Relaxed structures: MgCl2 on PdS2

In the stack, the two sheets are strained by up to about 3% to share a cell.

The stack (Cl42Mg21Pd16S32), relaxed in r2SCAN+rVV10:
111
Lattice="10.8351 0 0 5.4175 22.0184 0 0 0 21.3456" pbc="T T F"
S 3.26 0.603 7.012
S 8.682 0.606 7.004
S 4.856 3.359 6.996
S 10.282 3.356 7.007
S 3.258 6.108 7.008
S 8.689 6.111 6.983
S 4.851 8.863 6.982
S 10.283 8.861 7
S 3.258 11.613 7.006
S 8.691 11.615 6.981
S 4.855 14.366 6.994
S 10.282 14.366 7.004
S 8.683 17.118 7
S 14.095 17.117 7.012
S 10.279 19.872 7.008
S 15.696 19.869 7.008
Pd 5.413 5.505 7.647
Pd 8.13 8.254 7.637
Pd 5.413 11.004 7.64
Pd 8.129 13.755 7.642
Pd 5.414 0.001 7.661
Pd 10.833 -0.002 7.665
Pd 2.708 2.752 7.663
Pd 8.128 2.754 7.653
Pd 10.833 5.505 7.66
Pd 2.708 8.256 7.658
Pd 10.833 11.008 7.656
Pd 13.543 13.76 7.659
Pd 5.414 16.508 7.656
Pd 10.832 16.513 7.662
Pd 8.126 19.262 7.66
Pd 13.544 19.266 7.662
S 0.553 2.15 8.308
S 5.972 2.158 8.288
S 2.151 4.903 8.307
S 7.574 4.91 8.273
S 5.974 7.658 8.262
S 11.387 7.657 8.303
S 7.572 10.403 8.258
S 12.985 10.405 8.302
S 5.976 13.149 8.267
S 11.388 13.157 8.301
S 7.57 15.899 8.28
S 12.986 15.908 8.307
S 5.973 18.655 8.296
S 11.388 18.665 8.304
S 7.569 21.409 8.306
S 12.99 21.42 8.3
Cl 2.116 1.226 11.587
Cl 5.725 1.203 11.609
Cl 9.336 1.22 11.581
Cl 3.93 4.354 11.585
Cl 7.523 4.354 11.617
Cl 11.146 4.362 11.581
Cl 2.122 7.508 11.586
Cl 5.727 7.511 11.635
Cl 9.331 7.51 11.586
Cl 3.931 10.659 11.588
Cl 7.527 10.666 11.626
Cl 11.143 10.655 11.588
Cl 5.727 13.806 11.622
Cl 9.335 13.796 11.58
Cl 12.954 13.8 11.589
Cl 11.143 16.943 11.596
Cl 7.53 16.965 11.605
Cl 14.762 16.954 11.589
Cl 5.728 20.111 11.6
Cl 9.336 20.093 11.588
Cl 12.95 20.095 11.598
Mg 0.322 0.174 12.972
Mg 3.912 0.172 12.968
Mg 7.541 0.174 12.974
Mg 2.124 3.307 12.968
Mg 5.739 3.298 12.971
Mg 9.331 3.311 12.955
Mg 3.912 6.44 12.96
Mg 11.156 6.442 12.956
Mg 7.536 6.467 12.981
Mg 5.733 9.62 12.984
Mg 9.334 9.618 12.968
Mg 12.965 9.61 12.974
Mg 3.91 12.746 12.969
Mg 7.547 12.748 12.982
Mg 11.16 12.746 12.966
Mg 5.741 15.889 12.958
Mg 9.33 15.886 12.955
Mg 12.962 15.905 12.974
Mg 7.532 19.043 12.983
Mg 11.153 19.062 12.971
Mg 14.755 19.065 12.966
Cl 3.919 2.264 14.346
Cl 7.536 2.261 14.349
Cl 11.141 2.268 14.336
Cl 2.114 5.406 14.34
Cl 5.721 5.403 14.346
Cl 9.344 5.409 14.338
Cl 3.917 8.556 14.343
Cl 11.144 8.559 14.332
Cl 9.347 11.707 14.347
Cl 12.952 11.7 14.345
Cl 3.92 14.848 14.343
Cl 7.539 14.846 14.345
Cl 11.144 14.844 14.335
Cl 5.721 17.996 14.342
Cl 9.342 17.991 14.341
Cl 12.952 18 14.339
Cl 7.534 21.143 14.347
Cl 11.141 21.142 14.347
Cl 14.757 21.149 14.347
Cl 7.54 8.562 14.353
Cl 5.72 11.708 14.351
